Relaxed point defects in PtZn2O4 (P21/m)

Each is one defect in a periodic cell, named by the atoms that it adds and removes. Nearby atoms may have rearranged, and its site needn't be the most stable one. Unless it was free, the lattice is the bulk crystal's, which may come from another functional.

One interstitial Pt atom (O64Pt17Zn32, charge +4), loosely relaxed in r2SCAN:
113
Lattice="6.0484 0 8.5304 6.0823 0 -8.512 0 12.1043 0" pbc="T T T"
Pt 6.078 12.085 -8.492
O 6.266 5.971 -6.483
O 6.242 12.07 -6.483
Pt 7.561 1.483 -6.291
O 6.212 9.006 -6.291
O 6.22 3.009 -6.232
Zn 4.565 0.021 -5.358
Zn 4.597 6.006 -5.341
O 7.541 7.702 -4.36
O 7.567 10.476 -4.377
O 7.536 1.589 -4.27
O 4.615 1.661 -4.284
O 7.537 4.47 -4.3
Pt 6.101 9.076 -4.318
Pt 6.067 3.034 -4.187
O 4.615 4.4 -4.217
O 4.621 7.671 -4.192
O 4.608 10.492 -4.183
Zn 3.074 3.059 -4.112
Zn 9.073 3.191 -3.965
Zn 7.614 6.188 -3.171
Zn 7.429 11.982 -3.17
Zn 4.41 1.437 -2.355
O 9.296 12.064 -2.362
Zn 4.441 4.707 -2.277
O 5.884 2.997 -2.162
Pt 4.549 7.595 -2.164
O 9.27 9.037 -2.178
O 3.185 9.093 -2.239
O 5.952 9.112 -2.246
Pt 4.528 10.589 -2.163
O 9.23 6.081 -2.077
O 3.125 6.192 -2.131
Pt 10.621 10.542 -2.106
O 3.13 12.032 -2.149
O 9.133 2.997 -2.037
Zn 10.518 4.488 -2.006
O 5.971 6.159 -2.026
O 5.897 12.072 -1.991
Zn 10.515 1.625 -1.879
O 3.15 3.003 -1.947
Zn 1.427 3.014 -1.053
Zn 7.512 3.044 -1.06
Zn 1.545 9.038 -1.025
Zn 7.616 9.067 -1.002
Zn 4.384 3.095 -0.318
O 4.558 4.875 -0.106
O 10.704 7.422 -0.106
O 4.658 7.536 -0.141
O 4.592 10.72 -0.13
O 10.663 10.71 -0.086
Zn 2.929 11.994 -0.145
O 10.68 4.656 0.024
Pt 0.033 6.03 0.011
Zn 9.121 6.044 0.021
Pt 6.101 6.124 -0.005
Zn 3.032 6.154 -0.004
O 1.491 7.433 0.04
O 7.608 7.451 0.046
O 1.465 10.697 0.04
O 7.568 10.776 -0.004
Pt 6.071 12.094 0.007
O 4.498 1.286 0.138
O 10.636 1.348 0.087
Zn 9.126 12.086 0.088
O 1.482 1.376 0.183
O 7.533 1.402 0.159
O 1.508 4.626 0.152
O 7.513 4.662 0.157
Zn 10.594 3.047 1.075
Zn 10.705 9.036 1.097
Zn 4.641 9.113 1.13
O 6.044 0.232 2.039
O 6.227 6.04 2.018
Zn 1.566 10.426 2.048
O 8.947 0.016 2.143
Pt 4.537 1.638 2.142
O 2.939 5.983 2.117
O 8.984 5.968 2.128
Zn 1.691 7.619 2.074
Zn 7.736 7.639 2.076
O 3.032 9.124 2.118
O 9.122 9.077 2.113
Zn 7.745 10.477 2.072
Pt 7.642 1.515 2.197
O 8.954 3.034 2.248
Pt 1.567 4.55 2.171
Pt 7.595 4.57 2.174
O 6.225 9.114 2.237
O 3.073 0.244 2.259
O 6.185 2.959 2.308
O 2.88 2.915 2.373
Zn 4.593 5.948 3.194
O 7.551 7.719 4.145
Zn 3.022 8.969 4.115
Zn 9.087 9.086 4.108
Zn 3.744 12.037 4.135
O 7.59 1.637 4.233
O 4.57 1.75 4.156
O 7.57 4.448 4.233
Pt 6.09 9.045 4.217
O 7.501 10.457 4.151
Pt 6.103 3.069 4.375
O 4.639 4.417 4.404
O 4.617 7.612 4.354
O 4.552 10.358 4.416
Zn 7.536 6.198 5.323
Zn 7.498 12.003 5.291
O 5.92 2.997 6.344
O 5.931 9.036 6.313
Pt 4.539 7.514 6.382
O 5.94 6.064 6.526
O 5.884 12.074 6.517

One interstitial Pt atom (O64Pt17Zn32, charge +2), loosely relaxed in r2SCAN:
113
Lattice="6.0484 0 8.5304 6.0823 0 -8.512 0 12.1043 0" pbc="T T T"
O 6.189 0.021 -6.49
O 6.132 5.969 -6.475
Zn 7.407 7.591 -6.45
Pt 7.597 1.459 -6.332
O 6.187 2.952 -6.257
Pt 7.547 4.512 -6.274
O 6.188 9.138 -6.305
Zn 4.54 0.131 -5.315
Zn 4.512 5.97 -5.269
O 7.479 7.737 -4.369
O 7.577 10.428 -4.407
O 7.53 1.571 -4.315
O 7.514 4.399 -4.275
Pt 6.066 9.127 -4.316
Pt 6.044 2.99 -4.181
O 4.615 4.38 -4.18
O 4.576 7.703 -4.189
O 4.59 10.554 -4.177
O 4.575 1.65 -4.115
Zn 3.049 3.028 -4.053
Zn 9.119 2.99 -4.085
Zn 7.631 6.149 -3.243
Zn 7.577 11.988 -3.21
O 3.206 6.146 -2.328
O 5.938 9.142 -2.256
O 9.257 9.068 -2.252
O 5.918 3.063 -2.19
Pt 4.565 7.621 -2.182
O 3.199 9.125 -2.225
Pt 4.532 10.674 -2.165
O 3.144 0.001 -2.082
Zn 10.473 1.554 -2.055
O 9.087 2.995 -2.105
Zn 4.541 4.545 -2.15
O 9.237 6.09 -2.121
O 9.201 12.028 -2.114
O 5.929 0.028 -2.031
Zn 4.39 1.647 -2.018
O 3.067 3.191 -2.004
Zn 10.467 4.423 -2.047
O 5.949 6.129 -2.02
Zn 1.413 2.921 -1.105
Zn 7.508 3.014 -1.083
Zn 1.513 9.083 -1.049
Zn 7.634 9.123 -1.033
Zn 2.576 5.753 -0.61
O 4.873 7.701 -0.162
O 10.661 10.683 -0.161
O 10.649 7.446 -0.128
O 4.584 10.816 -0.141
Zn 9.085 -0.001 -0.014
Zn 3.023 0.055 0.006
Pt 6.065 0.075 -0.001
O 10.651 1.342 -0.019
O 4.588 1.484 0.021
O 10.586 4.598 0.003
Zn 9.11 6.004 -0.013
Pt 12.029 5.993 0.025
Pt 6.169 6.135 0.001
O 1.361 7.397 -0.045
O 7.669 7.444 -0.041
O 1.496 10.69 0.035
O 7.509 10.754 0.012
Pt 12.122 12.072 0.01
O 1.443 1.371 0.149
O 7.507 4.634 0.148
O 7.54 1.434 0.158
O 1.323 4.532 0.183
O 4.435 5.014 0.319
Zn 10.573 2.959 1.045
Zn 4.496 3.102 1.096
Zn 10.668 9.093 1.054
Zn 4.781 9.396 1.132
Pt 3.722 6.839 1.257
O 6.188 0.058 2.019
O 6.352 6.069 2.045
O 3.15 8.698 1.979
O 2.914 0.003 2.109
O 8.982 0.072 2.097
O 9.008 5.992 2.099
Zn 7.798 7.663 2.061
O 9.123 9.116 2.122
Zn 1.594 10.539 2.05
Zn 7.744 10.562 2.071
Pt 7.603 1.503 2.183
Pt 7.641 4.546 2.173
O 6.273 9.116 2.239
O 2.84 3.016 2.282
O 6.211 3.046 2.265
O 8.956 2.998 2.261
O 2.753 5.941 2.698
Zn 4.56 0.1 3.207
Zn 4.815 5.948 3.396
Zn 3.006 8.999 4.065
Zn 9.075 9.141 4.12
O 7.565 1.599 4.213
O 7.553 4.439 4.2
O 7.538 7.75 4.174
Pt 6.082 9.104 4.209
O 7.517 10.482 4.173
Pt 6.07 2.998 4.334
O 4.546 10.473 4.291
O 4.612 1.641 4.364
O 4.626 4.35 4.382
O 4.614 7.668 4.35
Zn 7.49 6.15 5.212
Zn 7.562 12.019 5.339
O 5.912 2.983 6.31
O 5.908 9.081 6.262
Pt 4.505 10.599 6.329
Pt 4.519 7.548 6.359
O 5.898 6.057 6.502
O 5.913 12.047 6.501

One interstitial Pt atom (O64Pt17Zn32, charge +3, atomic moments summing to 1 μB), loosely relaxed in r2SCAN:
113
Lattice="6.0484 0 8.5304 6.0823 0 -8.512 0 12.1043 0" pbc="T T T"
O 6.281 5.977 -6.487
O 6.151 12.06 -6.498
Pt 7.492 1.443 -6.289
O 6.215 9.008 -6.282
O 6.202 3.028 -6.223
Zn 4.529 0.024 -5.332
Zn 4.614 6.01 -5.332
O 7.529 7.69 -4.351
O 7.495 1.564 -4.27
O 7.535 4.459 -4.298
Pt 6.092 9.067 -4.307
O 7.551 10.445 -4.349
O 4.605 1.66 -4.248
Pt 6.059 3.033 -4.17
O 4.624 4.415 -4.191
O 4.608 7.666 -4.175
O 4.602 10.491 -4.164
Zn 3.088 3.069 -4.105
Zn 9.082 3.17 -4.002
Zn 7.618 6.173 -3.167
Zn 7.426 11.97 -3.168
O 9.304 12.068 -2.434
Zn 4.388 1.444 -2.312
Zn 4.454 4.68 -2.236
O 9.273 9.035 -2.201
O 3.186 9.082 -2.224
O 5.949 9.112 -2.235
O 5.889 3 -2.147
O 9.125 3.003 -2.066
O 9.239 6.08 -2.08
O 3.141 6.179 -2.108
Pt 4.554 7.59 -2.15
Pt 4.519 10.589 -2.147
O 3.115 12.024 -2.119
Zn 10.522 4.479 -2.024
O 5.979 6.154 -2.012
O 5.886 12.071 -1.991
Zn 10.503 1.611 -1.939
O 3.159 3.01 -1.899
Zn 1.412 2.998 -1.054
Zn 7.525 3.062 -1.058
Zn 1.537 9.033 -1.029
Zn 7.627 9.084 -1.01
Zn 4.391 3.087 -0.223
O 4.584 4.872 -0.08
O 10.729 7.437 -0.119
O 4.67 7.529 -0.126
O 4.598 10.717 -0.115
O 10.634 10.701 -0.119
Zn 2.908 11.972 -0.089
Pt 6.072 0.001 0.009
O 10.618 1.351 0.046
O 10.694 4.654 0.002
Pt 0.045 6.027 0.005
Zn 3.043 6.144 0.012
Pt 6.128 6.129 0.01
Zn 9.15 6.065 0.024
O 1.501 7.428 0.035
O 7.622 7.47 0.04
O 1.426 10.676 0.029
O 7.578 10.793 -0.018
Pt 12.097 12.074 0.021
O 4.469 1.254 0.125
Zn 9.121 12.099 0.102
O 1.439 1.364 0.184
O 7.528 1.424 0.151
O 1.51 4.616 0.152
O 7.555 4.682 0.165
Zn 10.606 3.043 1.05
Zn 10.712 9.047 1.096
Zn 4.643 9.108 1.136
O 6.075 0.265 2.036
O 6.261 6.062 2.034
O 8.933 0.028 2.145
Pt 4.507 1.615 2.133
O 2.943 5.967 2.118
O 9.052 6.041 2.107
Zn 1.684 7.606 2.078
Zn 7.767 7.659 2.076
O 3.033 9.086 2.117
O 9.132 9.114 2.114
Zn 1.577 10.43 2.057
Zn 7.733 10.5 2.074
O 2.82 0.041 2.247
Pt 7.646 1.553 2.191
Pt 1.561 4.535 2.175
Pt 7.662 4.609 2.189
O 6.235 9.119 2.231
O 6.309 3.087 2.311
O 9 3.055 2.255
O 2.827 2.862 2.37
Zn 4.604 5.943 3.181
Zn 3.712 12.033 4.022
Zn 3.016 8.963 4.111
Zn 9.09 9.092 4.109
O 7.608 1.653 4.229
O 4.595 1.762 4.152
O 7.609 4.469 4.248
O 7.558 7.727 4.155
Pt 6.093 9.054 4.21
O 7.507 10.46 4.155
O 4.621 7.616 4.343
Pt 6.119 3.085 4.353
O 4.645 4.423 4.393
O 4.555 10.371 4.385
Zn 7.565 6.203 5.33
Zn 7.504 12.012 5.287
O 5.915 2.983 6.331
O 5.929 9.04 6.301
Pt 4.545 7.513 6.37
Pt 4.531 10.55 6.37
O 5.953 6.068 6.518
O 5.883 12.07 6.496

One interstitial Pt atom (O64Pt17Zn32, charge +1, atomic moments summing to 0.9 μB), loosely relaxed in r2SCAN:
113
Lattice="6.0484 0 8.5304 6.0823 0 -8.512 0 12.1043 0" pbc="T T T"
O 6.121 5.988 -6.485
O 6.18 12.1 -6.492
Zn 7.416 7.586 -6.445
Pt 7.594 1.445 -6.331
O 6.17 2.935 -6.255
Pt 7.543 4.515 -6.266
O 6.198 9.137 -6.314
Zn 4.541 0.126 -5.321
Zn 4.521 5.978 -5.282
O 7.482 7.744 -4.361
O 7.574 10.437 -4.395
O 7.526 1.566 -4.315
O 7.506 4.395 -4.268
O 4.577 7.709 -4.257
Pt 6.063 9.129 -4.326
Pt 6.038 2.987 -4.182
O 4.614 4.384 -4.184
O 4.584 10.556 -4.184
O 4.569 1.645 -4.118
Zn 3.05 3.034 -4.055
Zn 9.119 2.988 -4.099
Zn 7.618 6.147 -3.241
Zn 7.575 11.993 -3.205
O 3.198 6.142 -2.32
O 5.933 9.145 -2.269
O 5.915 3.059 -2.189
Pt 4.555 7.624 -2.201
O 3.18 9.146 -2.235
O 9.256 9.071 -2.249
Pt 4.528 10.675 -2.172
O 3.139 0.007 -2.081
Zn 10.472 1.558 -2.054
O 9.085 2.993 -2.114
Zn 4.543 4.55 -2.145
O 9.234 6.09 -2.124
O 9.2 12.032 -2.111
O 5.931 0.029 -2.034
Zn 4.388 1.649 -2.018
O 3.064 3.187 -2.01
Zn 10.465 4.422 -2.047
O 5.954 6.123 -2.01
Zn 1.416 2.926 -1.093
Zn 7.508 3.018 -1.085
Zn 1.522 9.086 -1.054
Zn 7.618 9.116 -1.041
Zn 2.609 5.767 -0.577
O 10.658 10.682 -0.157
O 10.646 7.447 -0.13
O 4.877 7.692 -0.147
O 4.585 10.812 -0.146
Zn 3.025 0.05 0.012
Pt 6.064 0.072 -0.006
O 10.647 1.343 -0.02
O 4.587 1.479 0.019
O 10.593 4.598 -0.002
Zn 9.11 6.002 -0.013
Pt 12.035 6.001 0.02
Pt 6.171 6.133 0.008
O 1.364 7.405 -0.047
O 7.672 7.446 -0.039
O 1.494 10.692 0.032
O 7.51 10.75 0.006
Zn 9.086 12.102 -0.012
Pt 12.12 12.07 0.013
O 7.52 4.624 0.148
O 1.445 1.365 0.15
O 7.541 1.431 0.156
O 1.327 4.543 0.185
O 4.446 4.998 0.311
Zn 10.576 2.961 1.052
Zn 4.491 3.103 1.094
Zn 10.674 9.089 1.057
Zn 4.783 9.395 1.132
Pt 3.729 6.876 1.298
O 6.186 0.05 2.015
O 3.142 8.763 2.006
O 8.986 0.065 2.092
O 9.01 5.989 2.094
O 6.353 6.072 2.055
Zn 7.799 7.659 2.059
O 9.12 9.117 2.112
Zn 1.612 10.528 2.052
Zn 7.744 10.559 2.065
O 2.927 12.085 2.109
Pt 7.602 1.5 2.182
Pt 7.64 4.545 2.172
O 6.277 9.115 2.24
O 2.841 3 2.28
O 6.206 3.039 2.27
O 8.955 2.995 2.26
O 2.745 5.954 2.728
Zn 4.563 0.095 3.202
Zn 4.813 5.945 3.399
Zn 3.004 9.015 4.075
Zn 9.078 9.129 4.114
O 7.564 1.597 4.212
O 7.548 4.437 4.202
O 7.538 7.745 4.173
Pt 6.088 9.104 4.209
O 7.521 10.484 4.168
Pt 6.069 2.996 4.338
O 4.555 10.477 4.296
O 4.615 1.634 4.367
O 4.626 4.347 4.386
O 4.617 7.673 4.353
Zn 7.5 6.148 5.223
Zn 7.561 12.017 5.34
O 5.914 2.982 6.315
O 5.907 9.083 6.263
Pt 4.505 10.601 6.33
Pt 4.519 7.547 6.362
O 5.898 6.057 6.493
O 5.913 12.05 6.501

O in place of one Zn atom (O65Pt16Zn31, charge +2), loosely relaxed in r2SCAN:
112
Lattice="6.0484 0 8.5304 6.0823 0 -8.512 0 12.1043 0" pbc="T T T"
Pt 6.079 6.069 -8.509
O 6.209 0.043 -6.514
O 6.217 6.017 -6.487
Pt 7.598 1.504 -6.358
Pt 7.613 4.56 -6.335
O 6.23 9.088 -6.301
O 6.216 3.035 -6.241
Zn 4.565 0.091 -5.302
Zn 4.57 5.961 -5.296
O 7.535 7.709 -4.356
O 7.53 10.45 -4.372
O 7.585 1.606 -4.316
O 7.607 4.419 -4.288
Pt 6.081 9.08 -4.32
O 4.628 1.661 -4.157
Pt 6.088 3.026 -4.189
O 4.598 7.657 -4.184
O 4.594 10.505 -4.186
Zn 3.065 3.036 -4.104
O 4.634 4.392 -4.147
Zn 7.592 6.16 -3.19
Zn 7.507 12 -3.229
O 5.938 9.083 -2.255
O 5.944 3.024 -2.211
Pt 4.547 7.556 -2.161
O 3.193 9.08 -2.221
O 9.263 9.095 -2.23
Pt 4.537 10.602 -2.162
Zn 4.404 1.583 -2.07
O 3.027 3.027 -2.102
Zn 4.408 4.48 -2.058
Zn 10.6 4.549 -2.069
O 3.163 6.116 -2.093
O 9.243 6.081 -2.094
O 9.128 11.948 -2.082
O 3.158 12.045 -2.089
O 9.123 2.864 -1.977
O 5.943 6.092 -2.012
O 5.918 12.077 -2.008
O 9.948 1.838 -1.834
Zn 1.439 3.055 -1.081
Zn 1.532 9.089 -1.026
Zn 7.6 9.069 -1.013
Zn 7.318 3.012 -0.908
O 4.626 7.457 -0.133
O 10.68 7.478 -0.128
O 4.607 10.705 -0.133
O 10.667 10.723 -0.147
Zn 3.03 0.024 -0.007
Pt 12.102 0.038 -0.017
O 4.597 1.385 -0.009
O 4.59 4.671 -0.01
O 10.641 4.663 -0.024
Zn 3.036 6.071 0.007
Pt 6.07 6.053 0.013
Zn 9.106 6.078 0.025
O 1.472 7.446 0.013
O 7.553 7.429 0.021
O 7.538 10.724 0.016
O 1.429 10.776 -0.011
Pt 6.062 12.098 0.011
Zn 9.092 12.076 0.022
O 1.429 1.435 0.128
O 10.653 1.355 0.143
O 7.534 1.39 0.167
O 7.533 4.64 0.16
O 1.447 4.662 0.155
Zn 4.517 3.031 1.021
Zn 10.608 3.084 1.094
Zn 4.647 9.075 1.092
Zn 10.708 9.093 1.104
O 6.202 0.019 2.03
O 6.194 6.007 2.041
Zn 1.644 10.52 2.047
O 2.891 0.065 2.079
O 8.977 0.059 2.113
O 2.916 5.991 2.109
O 8.975 5.975 2.127
Zn 1.658 7.643 2.062
Zn 7.725 7.632 2.074
O 3.036 9.096 2.086
O 9.108 9.087 2.111
Zn 7.714 10.509 2.081
Pt 7.588 1.49 2.196
O 2.867 3.024 2.2
Pt 7.581 4.544 2.196
O 6.217 9.077 2.225
O 6.183 3.011 2.293
O 8.931 3.02 2.259
Zn 4.533 0.066 3.171
Zn 4.544 5.954 3.216
Zn 3.016 9.068 4.086
Zn 9.079 9.074 4.116
O 7.527 1.596 4.218
O 7.505 4.435 4.217
O 7.508 7.717 4.17
Pt 6.058 9.089 4.202
O 7.514 10.452 4.163
O 4.61 1.675 4.267
Zn 3.081 2.985 4.289
O 4.578 7.654 4.332
O 4.563 10.519 4.319
Pt 6.03 2.993 4.359
O 4.569 4.365 4.397
Zn 7.593 6.163 5.328
Zn 7.586 11.997 5.335
O 5.938 3.104 6.278
O 5.885 9.124 6.269
Pt 4.5 10.653 6.335
Pt 4.522 7.571 6.356
O 5.933 6.121 6.504
O 5.952 12.013 6.508

O in place of one Zn atom (O65Pt16Zn31, charge -2), loosely relaxed in r2SCAN:
112
Lattice="6.0484 0 8.5304 6.0823 0 -8.512 0 12.1043 0" pbc="T T T"
O 6.165 0.03 -6.494
O 6.156 6.068 -6.51
Pt 7.537 1.488 -6.285
Pt 7.521 4.582 -6.29
O 6.24 9.074 -6.303
O 6.136 3.071 -6.245
Zn 4.562 0.068 -5.286
Zn 4.535 5.953 -5.319
O 7.535 7.679 -4.357
O 7.513 10.366 -4.362
O 7.461 1.625 -4.255
O 7.464 4.481 -4.27
Pt 6.07 9.036 -4.327
O 4.566 1.653 -4.159
Pt 5.994 3.039 -4.167
O 4.561 7.616 -4.181
O 4.585 10.461 -4.216
Zn 3.021 3.006 -4.09
O 4.544 4.415 -4.138
Zn 9.076 2.997 -4.049
Zn 7.623 11.973 -3.307
Zn 7.547 6.155 -3.173
O 5.934 9.017 -2.252
O 9.271 9.056 -2.276
O 3.179 12.004 -2.286
O 5.844 3.001 -2.193
Pt 4.517 7.525 -2.158
O 3.177 9.052 -2.231
Pt 4.537 10.58 -2.178
Zn 4.246 1.503 -2.057
Zn 10.475 1.56 -2.067
O 2.958 3.017 -2.083
O 9.062 3.017 -2.079
Zn 10.465 4.443 -2.053
O 3.124 6.088 -2.081
O 9.209 6.094 -2.113
O 5.99 11.986 -2.083
O 9.228 12.028 -2.136
Zn 4.357 4.429 -2.022
O 5.904 6.055 -2.004
Zn 7.434 2.971 -1.089
Zn 7.62 9.02 -1.079
Zn 1.386 2.944 -1.014
Zn 1.528 9.097 -1.034
O 4.969 1.425 -0.19
O 10.661 7.459 -0.158
O 4.726 10.649 -0.182
O 10.682 10.665 -0.169
O 4.599 7.442 -0.129
Pt 6.188 12.012 -0.072
O 10.655 1.388 -0.026
O 4.539 4.703 0.026
O 10.627 4.667 -0.012
Pt 6.051 6.039 0.012
Zn 9.089 6.027 -0.01
Zn 2.987 6.073 0.02
Pt 12.106 6.053 0.001
O 1.459 7.427 -0.002
O 7.553 7.391 -0.008
O 1.381 10.644 0.026
O 7.649 10.608 0
Pt 0.017 12.092 -0.006
Zn 9.152 12.061 -0.014
O 7.626 1.363 0.116
O 7.498 4.617 0.14
O 1.378 1.427 0.212
O 1.42 4.64 0.179
O 4.1 1.46 0.984
Zn 10.588 3.008 1.016
Zn 4.661 9.123 1.042
Zn 10.738 9.091 1.076
Zn 4.408 3.31 1.306
Zn 1.737 10.533 1.948
O 6.18 5.999 2.034
Zn 7.734 7.627 2.042
Zn 1.645 7.655 2.049
Zn 7.761 10.477 2.045
O 6.29 12.065 1.97
O 8.996 0.043 2.099
Pt 7.613 1.478 2.143
O 2.873 5.983 2.133
O 8.976 5.99 2.084
O 3.074 9.04 2.069
O 9.146 9.036 2.108
O 8.938 3.026 2.235
Pt 7.594 4.547 2.172
O 6.228 9.043 2.188
O 6.218 3.039 2.269
O 2.735 3.087 2.411
O 2.694 0.006 2.601
Zn 4.552 0.253 2.929
Zn 4.523 5.964 3.212
O 7.517 7.668 4.142
Zn 3.021 9.113 4.054
Zn 9.075 9.052 4.111
O 7.52 10.408 4.138
O 7.519 1.586 4.176
O 7.545 4.451 4.197
Pt 6.064 9.055 4.165
O 4.607 1.654 4.333
Pt 6.049 3.021 4.325
O 4.565 7.64 4.306
O 4.612 10.497 4.283
O 4.587 4.391 4.353
Zn 7.562 6.137 5.322
Zn 7.558 11.962 5.309
O 5.917 9.048 6.228
O 5.887 3.013 6.308
Pt 4.519 7.53 6.327
Pt 4.534 10.594 6.309
O 5.911 6.061 6.485
O 5.931 12.048 6.488

O in place of one Zn atom (O65Pt16Zn31, charge -4), loosely relaxed in r2SCAN:
112
Lattice="6.0484 0 8.5304 6.0823 0 -8.512 0 12.1043 0" pbc="T T T"
O 6.23 0.024 -6.506
O 6.244 6.022 -6.491
O 6.216 3.034 -6.338
O 6.312 9.048 -6.271
Zn 4.581 0.101 -5.367
Zn 4.595 5.957 -5.346
O 7.466 1.608 -4.471
O 7.486 4.415 -4.445
Pt 6.008 3.027 -4.272
O 7.605 7.636 -4.272
Pt 6.167 9.054 -4.29
O 7.579 10.466 -4.324
O 4.563 1.637 -4.188
O 4.553 4.407 -4.2
O 4.667 7.627 -4.182
O 4.674 10.49 -4.187
Zn 3.015 2.997 -4.081
Zn 9.013 2.78 -3.611
Zn 7.619 0.026 -3.14
Zn 7.751 5.872 -3.059
O 5.779 3.041 -2.295
O 8.519 4.149 -2.206
Pt 4.607 7.531 -2.158
O 3.243 9.036 -2.246
O 9.385 8.978 -2.219
O 5.987 9.072 -2.235
Pt 4.564 10.589 -2.157
Zn 4.39 1.567 -2.069
O 8.286 1.608 -2.15
O 2.991 3.016 -2.089
Zn 4.384 4.459 -2.061
O 3.209 6.111 -2.101
O 3.163 12.012 -2.112
Zn 10.456 4.453 -2.035
O 5.991 6.069 -1.993
O 9.416 6.284 -2.049
O 8.984 11.364 -1.96
O 5.9 12.057 -1.974
Zn 1.341 3.009 -1.153
Zn 7.388 3.009 -1.152
Zn 7.748 9.177 -1.064
Zn 1.632 9.075 -1
Zn 9.142 0.665 -0.672
O 4.649 7.471 -0.13
O 10.784 7.485 -0.102
O 10.748 10.643 -0.114
O 4.569 10.685 -0.128
Zn 3.032 0.022 -0.011
O 1.469 1.395 0.043
O 4.583 1.406 -0.013
O 4.624 4.671 0.004
O 10.687 4.692 0.022
Zn 3.086 6.04 0.014
Zn 9.122 6.034 -0.039
Pt 0.071 6.054 -0.002
Pt 6.104 6.054 0.025
O 1.562 7.427 0.049
O 7.601 7.438 -0.007
O 1.513 10.71 0.033
O 10.704 1.391 0.094
O 1.515 4.643 0.065
O 7.365 10.604 0.126
Pt 6.04 12.083 0.057
O 7.515 4.624 0.215
O 7.457 1.408 0.263
Zn 10.585 3.032 1.029
Zn 4.537 3.022 1.053
Zn 4.703 9.095 1.114
Zn 10.803 9.103 1.099
Zn 7.78 7.642 2.023
Zn 7.864 10.533 2.003
O 6.164 0.022 2.088
O 2.928 0.066 2.094
Pt 1.531 1.509 2.085
O 2.867 3.019 2.123
Pt 1.55 4.529 2.115
O 2.953 5.966 2.106
O 6.207 6.02 2.061
O 8.99 5.972 2.101
Zn 1.72 7.604 2.133
O 9.205 9.041 2.114
O 3.101 9.067 2.146
Zn 1.698 10.525 2.091
O 8.962 0.061 2.203
Pt 7.571 1.469 2.241
Pt 7.583 4.538 2.215
O 6.277 9.041 2.207
O 6.176 3.023 2.295
O 8.925 3.009 2.259
Zn 4.539 0.111 3.276
Zn 4.563 5.921 3.253
O 7.627 7.686 4.136
Zn 9.162 9.076 4.1
O 7.618 10.447 4.12
Zn 3.057 9.053 4.163
Pt 6.18 9.071 4.183
O 7.492 1.592 4.279
O 4.489 1.708 4.306
O 7.518 4.426 4.251
O 4.707 7.641 4.345
O 4.66 10.46 4.339
Pt 5.97 3.012 4.376
O 4.539 4.378 4.383
Zn 7.633 6.13 5.302
Zn 7.545 11.977 5.328
O 6.185 9.114 6.228
O 5.81 3.105 6.334
Pt 4.722 7.589 6.379
Pt 4.609 10.517 6.39
O 6.068 6.093 6.515
O 5.962 11.997 6.501
Pt 6.053 12.087 8.505

O in place of one Zn atom (O65Pt16Zn31, charge +1, atomic moments summing to 0.9 μB), loosely relaxed in r2SCAN:
112
Lattice="6.0484 0 8.5304 6.0823 0 -8.512 0 12.1043 0" pbc="T T T"
O 6.217 0.038 -6.497
O 6.217 6.014 -6.484
Pt 7.602 1.502 -6.354
Pt 7.617 4.558 -6.334
O 6.227 9.075 -6.301
O 6.22 3.038 -6.242
Zn 4.556 0.096 -5.329
Zn 4.569 5.959 -5.3
O 7.536 7.706 -4.353
O 7.522 10.449 -4.375
O 7.585 1.609 -4.317
O 7.603 4.426 -4.293
Pt 6.078 9.076 -4.32
O 4.633 1.657 -4.163
Pt 6.087 3.026 -4.189
O 4.632 4.392 -4.151
O 4.593 7.651 -4.183
O 4.594 10.504 -4.194
Zn 3.07 3.022 -4.106
Zn 7.598 6.159 -3.187
Zn 7.541 11.997 -3.222
O 5.938 9.079 -2.252
O 5.935 3.026 -2.211
Pt 4.547 7.553 -2.163
O 3.194 9.071 -2.227
O 9.257 9.083 -2.224
Pt 4.534 10.599 -2.171
Zn 4.405 1.572 -2.072
O 3.033 3.023 -2.106
Zn 4.411 4.474 -2.06
Zn 10.6 4.547 -2.066
O 3.166 6.11 -2.092
O 9.243 6.083 -2.089
O 9.11 11.939 -2.064
O 3.15 12.043 -2.109
O 9.061 2.943 -2.002
O 5.946 6.089 -2.011
O 5.918 12.072 -2.017
O 9.939 1.923 -1.862
Zn 1.454 3.025 -1.07
Zn 1.531 9.087 -1.025
Zn 7.607 9.08 -1.009
Zn 7.312 3.007 -0.912
O 4.626 7.456 -0.132
O 10.685 7.475 -0.121
O 4.606 10.697 -0.14
O 10.669 10.716 -0.136
Zn 3.026 0.007 -0.015
Zn 9.094 0.01 -0.008
Pt 12.105 0.03 -0.002
O 4.587 1.386 -0.016
O 4.59 4.669 -0.01
O 10.647 4.669 -0.02
Pt 0.004 6.067 0.005
Zn 3.038 6.064 0.008
Pt 6.07 6.052 0.013
Zn 9.11 6.077 0.025
O 1.483 7.44 0.017
O 7.555 7.427 0.021
O 7.534 10.714 0.034
O 1.456 10.753 -0.016
Pt 6.058 12.093 0.009
O 1.438 1.422 0.135
O 7.519 1.393 0.171
O 10.626 1.352 0.198
O 7.532 4.641 0.162
O 1.452 4.653 0.153
Zn 4.52 3.025 1.018
Zn 10.607 3.072 1.074
Zn 4.642 9.078 1.094
Zn 10.705 9.099 1.104
O 6.199 0.018 2.03
O 6.192 6.01 2.042
Zn 1.644 10.519 2.038
O 8.955 0.048 2.13
O 2.899 0.063 2.082
O 2.918 5.993 2.107
O 8.977 5.977 2.125
Zn 1.66 7.643 2.066
Zn 7.72 7.634 2.075
O 3.039 9.09 2.099
O 9.111 9.069 2.118
Zn 7.722 10.504 2.071
Pt 7.584 1.488 2.197
O 2.869 3.028 2.197
Pt 7.583 4.547 2.193
O 6.209 9.068 2.227
O 6.183 3.022 2.286
O 8.927 3.023 2.26
Zn 4.538 0.054 3.173
Zn 4.542 5.962 3.219
Zn 3.009 9.088 4.101
Zn 9.075 9.082 4.117
O 7.526 1.596 4.219
O 4.625 1.694 4.207
O 7.517 4.438 4.214
O 7.51 7.711 4.171
Pt 6.057 9.082 4.206
O 7.508 10.449 4.169
Zn 3.084 2.985 4.302
O 4.57 7.655 4.338
O 4.57 10.515 4.327
Pt 6.037 3.003 4.353
O 4.573 4.375 4.393
Zn 7.595 6.162 5.33
Zn 7.547 11.994 5.343
O 5.988 3.153 6.267
O 5.903 9.103 6.271
Pt 4.502 10.642 6.35
Pt 4.525 7.566 6.362
O 5.946 6.126 6.509
O 5.924 12.044 6.511
